Relaxed structures from a DFT study of an adlayer of Cp on Al/Ir-terminated IrAl(110)

They can include metastable forms and reference structures, such as a clean host or a free molecule. Learned potentials proposed many of the starting structures, and made any amorphous part.

A slab (Al32C20H20Ir32), relaxed in rev-vdW-DF2 with the first 32 atoms held:
104
Lattice="10.4141 0 0 -3.4714 9.8185 0 0 0 25" pbc="T T F"
Ir 0.868 1.227 6
Al 3.471 1.227 6
Ir 6.075 1.227 6
Al 8.678 1.227 6
Al 0 3.682 6
Ir 2.603 3.682 6
Al 5.207 3.682 6
Ir 7.81 3.682 6
Ir -0.868 6.136 6
Al 1.736 6.136 6
Ir 4.339 6.136 6
Al 6.943 6.136 6
Al -1.736 8.591 6
Ir 0.868 8.591 6
Al 3.471 8.591 6
Ir 6.075 8.591 6
Al 0 0 8.126
Ir 2.603 0 8.126
Al 5.207 0 8.126
Ir 7.81 0 8.126
Ir -0.868 2.455 8.126
Al 1.736 2.455 8.126
Ir 4.339 2.455 8.126
Al 6.943 2.455 8.126
Al -1.736 4.909 8.126
Ir 0.868 4.909 8.126
Al 3.471 4.909 8.126
Ir 6.075 4.909 8.126
Ir -2.603 7.364 8.126
Al 0 7.364 8.126
Ir 2.603 7.364 8.126
Al 5.207 7.364 8.126
Ir 0.871 1.222 10.246
Ir 6.078 1.227 10.209
Ir 2.604 3.679 10.209
Ir 7.817 3.681 10.246
Ir -0.865 6.136 10.209
Ir 4.342 6.131 10.246
Ir 0.874 8.59 10.246
Ir 6.076 8.588 10.209
Al 3.477 1.232 10.274
Al 8.675 1.221 10.274
Al -0.007 3.66 10.284
Al 5.225 3.696 10.284
Al 1.733 6.13 10.274
Al 6.948 6.141 10.274
Al -1.718 8.605 10.284
Al 3.464 8.57 10.284
Ir 4.302 2.484 12.35
Ir 7.774 7.393 12.349
Ir 7.77 0.025 12.35
Ir 2.644 0.097 12.444
Ir 9.468 2.384 12.444
Al 1.699 2.522 12.403
Al 6.867 2.467 12.403
Al -1.689 4.888 12.353
Ir 0.828 4.934 12.35
Al 3.507 4.872 12.353
Ir 6.115 5.007 12.444
Ir 2.525 7.293 12.444
Al -0.076 7.376 12.403
Al 5.17 7.431 12.403
Al -3.436 9.781 12.353
Al 1.783 9.797 12.353
C 3.86 0.478 14.325
C 9.513 1.11 14.325
C 7.332 5.388 14.325
C 2.571 6.019 14.325
C 8.296 0.259 14.483
C 4.257 1.91 14.483
C 1.353 5.168 14.484
C 7.729 6.819 14.483
H 0.077 0.677 14.565
H 8.065 4.609 14.564
H 3.549 5.586 14.564
H 1.123 9.519 14.564
C 2.484 0.355 14.756
C 9.171 2.449 14.757
C 5.955 5.265 14.756
C 2.23 7.358 14.757
H 5.257 2.112 14.866
H 1.496 4.158 14.867
H -1.685 7.021 14.865
H 4.967 9.067 14.867
H -0.498 3.178 15.076
H 5.515 4.32 15.075
H 2.974 8.087 15.076
H -1.427 9.229 15.076
C 7.358 1.095 15.222
C 3.156 2.516 15.221
C 0.416 6.004 15.224
C 6.628 7.426 15.22
C 2.126 1.628 15.375
C 7.852 2.362 15.377
C 5.597 6.538 15.374
C 0.91 7.272 15.378
H 6.415 0.722 15.618
H 3.192 3.53 15.616
H -0.527 5.632 15.621
H 6.665 8.44 15.614
H 1.193 1.825 15.901
H 7.356 3.176 15.904
H 4.664 6.736 15.9
H 0.416 8.085 15.906

A slab (Al32C20H20Ir32), relaxed in rev-vdW-DF2 with the first 32 atoms held:
104
Lattice="10.4141 0 0 -3.4714 9.8185 0 0 0 25" pbc="T T F"
Ir 0.868 1.227 6
Al 3.471 1.227 6
Ir 6.075 1.227 6
Al 8.678 1.227 6
Al 0 3.682 6
Ir 2.603 3.682 6
Al 5.207 3.682 6
Ir 7.81 3.682 6
Ir -0.868 6.136 6
Al 1.736 6.136 6
Ir 4.339 6.136 6
Al 6.943 6.136 6
Al -1.736 8.591 6
Ir 0.868 8.591 6
Al 3.471 8.591 6
Ir 6.075 8.591 6
Al 0 0 8.126
Ir 2.603 0 8.126
Al 5.207 0 8.126
Ir 7.81 0 8.126
Ir -0.868 2.455 8.126
Al 1.736 2.455 8.126
Ir 4.339 2.455 8.126
Al 6.943 2.455 8.126
Al -1.736 4.909 8.126
Ir 0.868 4.909 8.126
Al 3.471 4.909 8.126
Ir 6.075 4.909 8.126
Ir -2.603 7.364 8.126
Al 0 7.364 8.126
Ir 2.603 7.364 8.126
Al 5.207 7.364 8.126
Ir 0.863 1.223 10.236
Ir 6.069 1.223 10.236
Al -0.006 3.686 10.248
Ir 2.606 3.689 10.236
Al 5.201 3.687 10.249
Ir 7.813 3.688 10.236
Ir -0.873 6.132 10.236
Ir 4.334 6.132 10.236
Al -1.741 8.596 10.248
Ir 0.87 8.597 10.236
Al 3.465 8.597 10.248
Ir 6.077 8.598 10.236
Al 3.479 1.222 10.257
Al 8.685 1.223 10.257
Al 1.743 6.132 10.256
Al 6.949 6.132 10.256
Al 1.754 2.441 12.313
Al 6.961 2.442 12.313
Ir -0.867 2.498 12.343
Ir 4.339 2.497 12.342
Ir 0.827 4.896 12.342
Ir 6.035 4.895 12.343
Al 0.019 7.35 12.314
Al 5.225 7.35 12.314
Ir -2.605 7.407 12.342
Ir 2.605 7.407 12.342
Ir -0.907 9.804 12.342
Ir 4.299 9.806 12.342
Al 5.112 0.066 12.622
Al 10.32 0.067 12.622
Al 3.376 4.975 12.622
Al 8.583 4.976 12.623
C 0.133 2.686 14.314
C 5.332 2.681 14.314
C 0.986 3.9 14.314
C 6.192 3.89 14.313
C -1.611 7.591 14.312
C 3.605 7.594 14.313
C -0.751 8.8 14.312
C 4.457 8.809 14.313
C 1.859 0.126 14.434
C 7.06 0.13 14.433
C 3.968 3.119 14.434
C 9.18 3.116 14.436
C 0.117 5.039 14.434
C 5.33 5.035 14.435
C 2.238 8.025 14.434
C 7.439 8.029 14.432
C -1.302 4.6 14.573
C 3.908 4.603 14.572
C -3.035 9.513 14.572
C 2.17 9.509 14.573
H 0.462 1.789 14.814
H 5.651 1.783 14.817
H 1.938 3.899 14.817
H 7.146 3.88 14.814
H -1.291 6.693 14.816
H 3.933 6.697 14.812
H 0.204 8.79 14.813
H 5.41 8.808 14.816
H 2.228 1.012 14.948
H 7.425 1.018 14.945
H 3.252 2.478 14.945
H 0.483 5.928 14.945
H 5.699 5.921 14.949
H 1.526 7.381 14.948
H 6.724 7.388 14.945
H 8.469 2.473 14.95
H 5.109 0.064 15.461
H 10.321 0.071 15.46
H 3.377 4.981 15.46
H 8.579 4.975 15.46

A slab (Al32C20H20Ir32), relaxed in rev-vdW-DF2 with the first 32 atoms held:
104
Lattice="10.4141 0 0 -3.4714 9.8185 0 0 0 25" pbc="T T F"
Ir 0.868 1.227 6
Al 3.471 1.227 6
Ir 6.075 1.227 6
Al 8.678 1.227 6
Al 0 3.682 6
Ir 2.603 3.682 6
Al 5.207 3.682 6
Ir 7.81 3.682 6
Ir -0.868 6.136 6
Al 1.736 6.136 6
Ir 4.339 6.136 6
Al 6.943 6.136 6
Al -1.736 8.591 6
Ir 0.868 8.591 6
Al 3.471 8.591 6
Ir 6.075 8.591 6
Al 0 0 8.126
Ir 2.603 0 8.126
Al 5.207 0 8.126
Ir 7.81 0 8.126
Ir -0.868 2.455 8.126
Al 1.736 2.455 8.126
Ir 4.339 2.455 8.126
Al 6.943 2.455 8.126
Al -1.736 4.909 8.126
Ir 0.868 4.909 8.126
Al 3.471 4.909 8.126
Ir 6.075 4.909 8.126
Ir -2.603 7.364 8.126
Al 0 7.364 8.126
Ir 2.603 7.364 8.126
Al 5.207 7.364 8.126
Ir 0.866 1.228 10.206
Ir 6.088 1.222 10.225
Ir 7.801 3.69 10.213
Ir -0.868 6.142 10.237
Ir 4.335 6.127 10.236
Ir 0.866 8.588 10.203
Ir 6.08 8.592 10.239
Al 3.485 1.234 10.267
Al 8.669 1.215 10.286
Al -0.008 3.676 10.268
Ir 2.607 3.688 10.267
Al 5.204 3.694 10.271
Al 1.733 6.113 10.298
Al 6.953 6.155 10.275
Al -1.732 8.599 10.273
Al 3.467 8.586 10.268
Ir 2.547 0.04 12.347
Al 1.764 2.424 12.33
Ir 2.549 7.424 12.347
Al 5.226 7.36 12.319
Al 5.13 0.004 12.39
Al 10.37 0.078 12.396
Al 6.991 2.426 12.367
Ir 4.427 2.471 12.38
Ir 9.494 2.493 12.357
Ir 0.734 4.864 12.422
Al 8.593 4.935 12.382
Ir 6.036 4.951 12.357
Al 0.034 7.354 12.351
Ir -2.578 7.473 12.446
Ir 4.262 9.76 12.44
Al 3.345 4.979 12.613
C 5.534 2.814 14.345
C 0.875 3.591 14.283
C -1.303 7.832 14.306
C 4.361 8.532 14.315
C 6.216 4.135 14.368
C -0.318 2.712 14.496
C 4.109 3.04 14.459
H 1.862 3.183 14.524
C 5.19 5.136 14.459
H -0.572 7.045 14.53
C 3.172 7.629 14.459
H 5.356 8.139 14.547
C -0.903 9.261 14.48
C 3.842 4.51 14.57
C 7.446 0.016 14.807
H -0.13 1.695 14.84
H 6.02 1.939 14.76
H 7.19 4.259 14.826
C 0.529 4.915 14.756
H 3.361 6.632 14.849
C -2.669 7.698 14.767
H 0.106 9.46 14.842
H 5.392 6.102 14.918
H 3.493 2.305 14.985
H 1.277 5.657 15.031
H 8.164 0.781 15.099
H 7.337 6.743 15.099
C 2.215 8.404 15.238
C 1.483 0.033 15.255
C -1.206 3.508 15.332
H 3.249 4.819 15.442
C -3.013 8.957 15.422
C 2.676 9.675 15.449
C -0.737 4.788 15.466
H 1.286 7.99 15.628
H 1.523 1.04 15.667
H 8.318 3.099 15.81
H 5.629 0.618 16.032
H -1.209 5.585 16.04
H 6.481 9.144 15.973

A slab (Al32C20H20Ir32), relaxed in rev-vdW-DF2 with the first 32 atoms held:
104
Lattice="10.4141 0 0 -3.4714 9.8185 0 0 0 25" pbc="T T F"
Ir 0.868 1.227 6
Al 3.471 1.227 6
Ir 6.075 1.227 6
Al 8.678 1.227 6
Al 0 3.682 6
Ir 2.603 3.682 6
Al 5.207 3.682 6
Ir 7.81 3.682 6
Ir -0.868 6.136 6
Al 1.736 6.136 6
Ir 4.339 6.136 6
Al 6.943 6.136 6
Al -1.736 8.591 6
Ir 0.868 8.591 6
Al 3.471 8.591 6
Ir 6.075 8.591 6
Al 0 0 8.126
Ir 2.603 0 8.126
Al 5.207 0 8.126
Ir 7.81 0 8.126
Ir -0.868 2.455 8.126
Al 1.736 2.455 8.126
Ir 4.339 2.455 8.126
Al 6.943 2.455 8.126
Al -1.736 4.909 8.126
Ir 0.868 4.909 8.126
Al 3.471 4.909 8.126
Ir 6.075 4.909 8.126
Ir -2.603 7.364 8.126
Al 0 7.364 8.126
Ir 2.603 7.364 8.126
Al 5.207 7.364 8.126
Ir 0.87 1.228 10.2
Ir 6.08 1.219 10.241
Ir 7.801 3.692 10.206
Ir -0.868 6.136 10.232
Ir 4.323 6.135 10.243
Ir 0.874 8.592 10.236
Ir 6.084 8.586 10.223
Al 3.49 1.225 10.277
Al 8.675 1.221 10.262
Al -0.005 3.674 10.265
Ir 2.602 3.688 10.259
Al 5.204 3.698 10.256
Al 1.731 6.113 10.293
Al 6.95 6.157 10.269
Al -1.733 8.594 10.268
Al 3.457 8.587 10.266
Ir 2.522 0.028 12.346
Al 1.762 2.42 12.325
Al 6.985 2.428 12.342
Ir 9.488 2.495 12.344
Ir 6.037 4.951 12.345
Al 0.009 7.346 12.319
Al 5.234 7.358 12.335
Al 10.381 0.072 12.382
Ir 4.398 2.51 12.352
Ir 0.734 4.858 12.424
Al 8.593 4.927 12.374
Ir 2.556 7.405 12.365
Ir -2.588 7.456 12.442
Ir 4.343 9.749 12.371
Al 5.103 0.071 12.621
Al 3.345 4.967 12.624
C 5.528 2.798 14.314
C 0.88 3.545 14.27
C 6.238 4.103 14.34
C -1.336 7.767 14.29
C 4.415 8.664 14.344
C 4.109 3.056 14.441
C 5.235 5.124 14.448
C 3.423 7.554 14.371
C 7.159 0.088 14.458
C -0.308 2.662 14.485
H 1.869 3.138 14.507
H -0.605 6.973 14.495
C 2.12 8.148 14.475
C -0.928 9.197 14.462
C 3.871 4.526 14.576
C 2.223 9.622 14.585
H -0.118 1.639 14.813
H 5.967 1.929 14.784
H 7.217 4.203 14.794
C 0.537 4.864 14.759
C -2.673 7.63 14.816
H 5.406 8.534 14.763
H 0.078 9.384 14.829
H 7.628 0.945 14.945
H 5.477 6.08 14.906
H 3.633 6.632 14.889
H 3.491 2.323 14.967
H 1.3 7.613 14.95
H 1.297 5.585 15.055
H 7.331 6.67 15.122
C -1.19 3.449 15.337
C -1.976 9.777 15.294
H 5.179 0.25 15.447
C -0.72 4.728 15.481
H 3.298 4.832 15.464
C -2.979 8.872 15.514
H 1.553 0.96 15.721
H 8.338 3.037 15.818
H -1.19 5.52 16.064
H 6.566 9.042 16.148

A slab (Al32C25H25Ir32), relaxed in rev-vdW-DF2 with the first 32 atoms held:
114
Lattice="10.4141 0 0 -3.4714 9.8185 0 0 0 25" pbc="T T F"
Ir 0.868 1.227 6
Al 3.471 1.227 6
Ir 6.075 1.227 6
Al 8.678 1.227 6
Al 0 3.682 6
Ir 2.603 3.682 6
Al 5.207 3.682 6
Ir 7.81 3.682 6
Ir -0.868 6.136 6
Al 1.736 6.136 6
Ir 4.339 6.136 6
Al 6.943 6.136 6
Al -1.736 8.591 6
Ir 0.868 8.591 6
Al 3.471 8.591 6
Ir 6.075 8.591 6
Al 0 0 8.126
Ir 2.603 0 8.126
Al 5.207 0 8.126
Ir 7.81 0 8.126
Ir -0.868 2.455 8.126
Al 1.736 2.455 8.126
Ir 4.339 2.455 8.126
Al 6.943 2.455 8.126
Al -1.736 4.909 8.126
Ir 0.868 4.909 8.126
Al 3.471 4.909 8.126
Ir 6.075 4.909 8.126
Ir -2.603 7.364 8.126
Al 0 7.364 8.126
Ir 2.603 7.364 8.126
Al 5.207 7.364 8.126
Ir 0.874 1.219 10.227
Ir 6.073 1.221 10.228
Ir 2.585 3.694 10.22
Ir 7.808 3.668 10.207
Ir -0.86 6.13 10.195
Ir 4.351 6.131 10.208
Al 6.95 6.139 10.243
Ir 0.85 8.616 10.204
Ir 6.08 8.583 10.225
Al 3.46 1.227 10.303
Al 8.672 1.218 10.302
Al 0.012 3.682 10.324
Al 5.198 3.692 10.267
Al 1.748 6.14 10.268
Al -1.723 8.59 10.305
Al 3.482 8.605 10.281
Ir 4.348 2.481 12.33
Al -1.659 4.844 12.335
Ir 6.138 4.947 12.312
Ir 7.826 7.272 12.342
Al 0.005 7.376 12.337
Ir 2.624 7.387 12.253
Ir 2.597 0.017 12.445
Ir 7.832 0.058 12.437
Ir 9.477 2.427 12.401
Al 1.712 2.482 12.413
Ir 0.967 4.975 12.408
Al -3.41 9.731 12.352
Al 5.225 0.013 12.464
Al 6.905 2.487 12.46
Al 3.494 4.902 12.536
Al 5.169 7.36 12.462
C 9.163 0.279 14.246
H 6.171 4.853 14.248
C 6.265 6.017 14.276
H -0.145 6.596 14.388
H 6.508 9.353 14.373
C 4.09 2.687 14.485
C 0.606 5.766 14.469
C 9.512 1.706 14.564
H 3.494 1.777 14.601
C 7.614 6.537 14.583
H -1.08 8.458 14.562
H -1.986 5.815 14.672
C -0.647 9.465 14.656
H 6.115 1.835 14.847
H 0.141 1.964 14.767
H 1.552 8.896 14.834
H 2.323 7.167 14.995
C 4.479 9.792 14.973
C 5.405 2.606 15.112
H 2.369 4.015 15.088
H -0.837 4.139 15.054
H 4.284 6.556 15.139
C 5.357 6.715 15.12
H 4.048 8.803 15.065
C 3.43 3.806 15.177
C 1.66 6.377 15.338
C 0.697 9.403 15.277
C -0.034 4.784 15.38
H 0.961 0.544 15.614
C 8.588 2.072 15.623
C 2.031 0.392 15.662
C 7.452 7.418 15.712
C 7.71 1.044 15.876
C 6.103 7.524 16.012
C 5.519 3.551 16.099
H 8.611 3.004 16.183
C 4.272 4.263 16.164
H -2.152 7.854 16.292
C 4.144 0.184 16.505
H 6.933 1.051 16.635
C 0.524 4.863 16.62
C 1.56 5.878 16.599
C 2.812 0.683 16.748
H 6.383 3.737 16.738
H 5.681 8.129 16.815
H 4.038 5.02 16.908
H 4.976 0.262 17.203
H 0.245 4.269 17.491
H 2.148 6.184 17.464
H 2.486 1.195 17.653

A slab (Al32C25H25Ir32), relaxed in rev-vdW-DF2 with the first 32 atoms held:
114
Lattice="10.4141 0 0 -3.4714 9.8185 0 0 0 25" pbc="T T F"
Ir 0.868 1.227 6
Al 3.471 1.227 6
Ir 6.075 1.227 6
Al 8.678 1.227 6
Al 0 3.682 6
Ir 2.603 3.682 6
Al 5.207 3.682 6
Ir 7.81 3.682 6
Ir -0.868 6.136 6
Al 1.736 6.136 6
Ir 4.339 6.136 6
Al 6.943 6.136 6
Al -1.736 8.591 6
Ir 0.868 8.591 6
Al 3.471 8.591 6
Ir 6.075 8.591 6
Al 0 0 8.126
Ir 2.603 0 8.126
Al 5.207 0 8.126
Ir 7.81 0 8.126
Ir -0.868 2.455 8.126
Al 1.736 2.455 8.126
Ir 4.339 2.455 8.126
Al 6.943 2.455 8.126
Al -1.736 4.909 8.126
Ir 0.868 4.909 8.126
Al 3.471 4.909 8.126
Ir 6.075 4.909 8.126
Ir -2.603 7.364 8.126
Al 0 7.364 8.126
Ir 2.603 7.364 8.126
Al 5.207 7.364 8.126
Ir 0.891 1.219 10.222
Ir 6.077 1.22 10.241
Ir 2.595 3.683 10.225
Ir 7.815 3.659 10.208
Ir -0.868 6.137 10.199
Ir 4.363 6.121 10.209
Al 6.954 6.136 10.244
Ir 0.846 8.619 10.202
Ir 6.075 8.584 10.219
Al 3.478 1.239 10.341
Al 8.684 1.215 10.284
Al 0.026 3.687 10.311
Al 5.207 3.668 10.289
Al 1.741 6.13 10.262
Al -1.727 8.597 10.307
Al 3.477 8.588 10.254
Ir 2.627 7.371 12.23
Al -1.642 4.825 12.335
Ir 6.185 4.907 12.309
Ir 7.835 7.276 12.346
Al 0.017 7.36 12.333
Al 5.233 0.002 12.433
Ir 9.548 2.391 12.364
Ir 4.395 2.481 12.422
Ir 0.978 4.946 12.407
Al 3.504 4.888 12.423
Al -3.391 9.737 12.372
Ir 4.397 9.783 12.405
Al 6.942 2.446 12.524
Al 1.749 2.461 12.452
Al 5.184 7.319 12.474
Ir -0.856 9.813 12.475
H 6.204 4.867 14.197
C 9.025 0.417 14.329
C 6.145 6.024 14.269
H -0.179 6.649 14.263
C 0.537 5.78 14.408
C 9.261 1.88 14.489
C 7.64 0.131 14.629
C 3.968 2.772 14.588
C 7.394 6.728 14.62
H -1.051 8.401 14.595
H 6.334 9.509 14.595
H 4.141 1.68 14.715
H -2.1 6.153 14.74
C -0.674 9.437 14.672
H 1.69 2.597 14.796
H 2.328 7.114 14.801
H 1.544 8.952 14.851
H -0.245 2.193 15.014
C 7.985 2.376 15.039
H 3.828 8.977 14.978
C 7.061 1.37 15.122
H 4.086 6.203 15.103
C 5.112 6.56 15.084
C 2.622 3.024 15.166
H -1.078 4.378 15.192
C 1.577 6.457 15.24
C 0.671 9.415 15.305
H 7.819 3.404 15.355
C -0.248 5.028 15.432
H 6.047 1.45 15.497
H 5.932 3.51 15.491
H 0.903 0.469 15.625
C 4.857 3.449 15.561
C 1.966 0.269 15.715
C 7.053 7.584 15.723
C 5.691 7.484 15.985
H -2.642 8.136 16.322
C 2.743 3.636 16.38
C 4.074 0.1 16.574
C 4.132 3.909 16.621
C 1.336 6.239 16.557
C 0.194 5.352 16.677
C 2.713 0.498 16.834
H 5.156 8.007 16.777
H 1.938 3.804 17.085
H 4.897 0.175 17.285
H 1.893 6.661 17.394
H 4.537 4.396 17.509
H -0.231 5 17.618
H 2.357 0.944 17.762

A slab (Al32C25H25Ir32), relaxed in rev-vdW-DF2 with the first 32 atoms held:
114
Lattice="10.4141 0 0 -3.4714 9.8185 0 0 0 25" pbc="T T F"
Ir 0.868 1.227 6
Al 3.471 1.227 6
Ir 6.075 1.227 6
Al 8.678 1.227 6
Al 0 3.682 6
Ir 2.603 3.682 6
Al 5.207 3.682 6
Ir 7.81 3.682 6
Ir -0.868 6.136 6
Al 1.736 6.136 6
Ir 4.339 6.136 6
Al 6.943 6.136 6
Al -1.736 8.591 6
Ir 0.868 8.591 6
Al 3.471 8.591 6
Ir 6.075 8.591 6
Al 0 0 8.126
Ir 2.603 0 8.126
Al 5.207 0 8.126
Ir 7.81 0 8.126
Ir -0.868 2.455 8.126
Al 1.736 2.455 8.126
Ir 4.339 2.455 8.126
Al 6.943 2.455 8.126
Al -1.736 4.909 8.126
Ir 0.868 4.909 8.126
Al 3.471 4.909 8.126
Ir 6.075 4.909 8.126
Ir -2.603 7.364 8.126
Al 0 7.364 8.126
Ir 2.603 7.364 8.126
Al 5.207 7.364 8.126
Ir 0.874 1.219 10.227
Ir 6.074 1.221 10.227
Ir 2.584 3.696 10.221
Ir 7.807 3.67 10.207
Ir -0.861 6.132 10.194
Ir 4.351 6.132 10.21
Al 6.949 6.14 10.243
Ir 0.85 8.617 10.205
Ir 6.079 8.585 10.226
Al 3.46 1.228 10.303
Al 8.672 1.219 10.302
Al 0.012 3.684 10.32
Al 5.196 3.693 10.267
Al 1.749 6.14 10.266
Al -1.723 8.591 10.306
Al 3.483 8.606 10.279
Ir 4.353 2.477 12.328
Al -1.658 4.845 12.337
Ir 6.136 4.947 12.312
Ir 7.827 7.273 12.342
Al 0.003 7.377 12.334
Ir 2.628 7.387 12.252
Ir 7.831 0.058 12.441
Ir 9.481 2.43 12.398
Al 1.71 2.482 12.407
Ir 0.969 4.977 12.4
Al -3.406 9.733 12.355
Ir 2.604 0.018 12.45
Al 5.226 0.014 12.459
Al 6.908 2.49 12.455
Al 5.173 7.365 12.464
Al 3.494 4.897 12.57
C 9.155 0.302 14.25
H 6.153 4.872 14.243
C 6.27 6.035 14.266
C 0.612 5.799 14.448
H -0.179 6.593 14.363
H 6.498 9.377 14.383
C 4.021 2.736 14.471
C 9.492 1.734 14.556
H 3.381 1.857 14.601
C 7.628 6.522 14.584
H -1.038 8.467 14.58
H -1.989 5.78 14.67
C -0.65 9.492 14.671
H 0.116 1.993 14.784
H 6.007 1.817 14.864
H 2.292 7.278 14.853
H 1.57 9.029 14.913
C 4.459 9.816 14.955
C 5.325 2.615 15.112
C 3.405 3.904 15.128
H 2.347 4.13 15.052
H 4.295 6.63 15.114
C 5.372 6.76 15.102
H 4.046 8.822 15.069
H -0.756 4.151 15.151
C 1.663 6.487 15.259
C 0.679 9.494 15.327
C 0.03 4.839 15.421
C 1.974 0.401 15.647
H 0.9 0.504 15.573
C 8.541 2.11 15.589
C 7.482 7.409 15.708
C 7.667 1.081 15.841
C 6.133 7.554 15.995
H 8.543 3.053 16.132
C 5.473 3.579 16.078
C 4.257 4.34 16.119
H -2.115 7.823 16.294
C 4.07 0.29 16.545
C 1.611 6.052 16.546
H 6.881 1.087 16.592
C 0.609 5.007 16.643
C 2.714 0.74 16.747
H 6.339 3.745 16.719
H 5.72 8.177 16.788
H 4.044 5.115 16.85
H 4.88 0.418 17.261
H 2.206 6.426 17.378
H 2.344 1.251 17.636
H 0.368 4.453 17.551

A slab (Al32C25H25Ir32), relaxed in rev-vdW-DF2 with the first 32 atoms held:
114
Lattice="10.4141 0 0 -3.4714 9.8185 0 0 0 25" pbc="T T F"
Ir 0.868 1.227 6
Al 3.471 1.227 6
Ir 6.075 1.227 6
Al 8.678 1.227 6
Al 0 3.682 6
Ir 2.603 3.682 6
Al 5.207 3.682 6
Ir 7.81 3.682 6
Ir -0.868 6.136 6
Al 1.736 6.136 6
Ir 4.339 6.136 6
Al 6.943 6.136 6
Al -1.736 8.591 6
Ir 0.868 8.591 6
Al 3.471 8.591 6
Ir 6.075 8.591 6
Al 0 0 8.126
Ir 2.603 0 8.126
Al 5.207 0 8.126
Ir 7.81 0 8.126
Ir -0.868 2.455 8.126
Al 1.736 2.455 8.126
Ir 4.339 2.455 8.126
Al 6.943 2.455 8.126
Al -1.736 4.909 8.126
Ir 0.868 4.909 8.126
Al 3.471 4.909 8.126
Ir 6.075 4.909 8.126
Ir -2.603 7.364 8.126
Al 0 7.364 8.126
Ir 2.603 7.364 8.126
Al 5.207 7.364 8.126
Ir 0.874 1.219 10.227
Ir 6.074 1.221 10.228
Ir 2.585 3.696 10.221
Ir 7.808 3.669 10.207
Ir -0.86 6.132 10.194
Ir 4.351 6.131 10.21
Al 6.95 6.14 10.243
Ir 0.85 8.617 10.204
Ir 6.08 8.584 10.226
Al 3.461 1.228 10.303
Al 8.673 1.219 10.302
Al 0.013 3.684 10.321
Al 5.197 3.693 10.267
Al 1.749 6.14 10.267
Al -1.722 8.591 10.306
Al 3.483 8.605 10.279
Ir 4.354 2.478 12.328
Al -1.657 4.845 12.336
Ir 6.138 4.946 12.312
Ir 7.829 7.272 12.341
Al 0.005 7.377 12.335
Ir 2.628 7.387 12.252
Ir 2.604 0.019 12.449
Ir 7.832 0.057 12.441
Ir 9.481 2.429 12.398
Al 1.712 2.482 12.407
Ir 0.969 4.976 12.401
Al -3.406 9.732 12.355
Al 5.226 0.013 12.46
Al 6.909 2.489 12.455
Al 5.173 7.363 12.463
Al 3.495 4.898 12.567
C 9.159 0.297 14.247
H 6.158 4.868 14.243
C 6.271 6.032 14.267
H -0.172 6.592 14.367
H 6.502 9.372 14.382
C 4.03 2.733 14.471
C 0.611 5.792 14.453
C 9.495 1.729 14.557
H 3.393 1.852 14.602
C 7.627 6.524 14.584
H -1.044 8.469 14.577
H -1.986 5.787 14.671
C -0.648 9.49 14.669
H 0.118 1.989 14.783
H 6.019 1.818 14.862
H 2.294 7.26 14.89
H 1.568 9.009 14.9
C 4.461 9.809 14.951
C 5.335 2.615 15.111
C 3.41 3.896 15.131
H -0.77 4.143 15.124
H 2.352 4.121 15.053
H 4.294 6.617 15.116
C 5.371 6.752 15.104
H 4.049 8.815 15.063
C 1.659 6.467 15.28
C 0.684 9.482 15.319
C 0.016 4.825 15.411
C 1.986 0.404 15.649
H 0.912 0.517 15.579
C 8.544 2.101 15.592
C 7.477 7.411 15.709
C 7.67 1.071 15.841
C 6.128 7.55 15.997
H 8.547 3.042 16.139
C 5.479 3.576 16.081
C 4.261 4.333 16.124
H -2.121 7.83 16.294
C 4.084 0.278 16.538
H 6.885 1.075 16.592
C 0.587 4.975 16.639
C 1.594 6.017 16.561
C 2.732 0.738 16.745
H 6.344 3.742 16.724
H 5.713 8.17 16.791
H 4.044 5.106 16.857
H 4.898 0.398 17.251
H 2.184 6.379 17.403
H 0.337 4.41 17.538
H 2.37 1.251 17.636
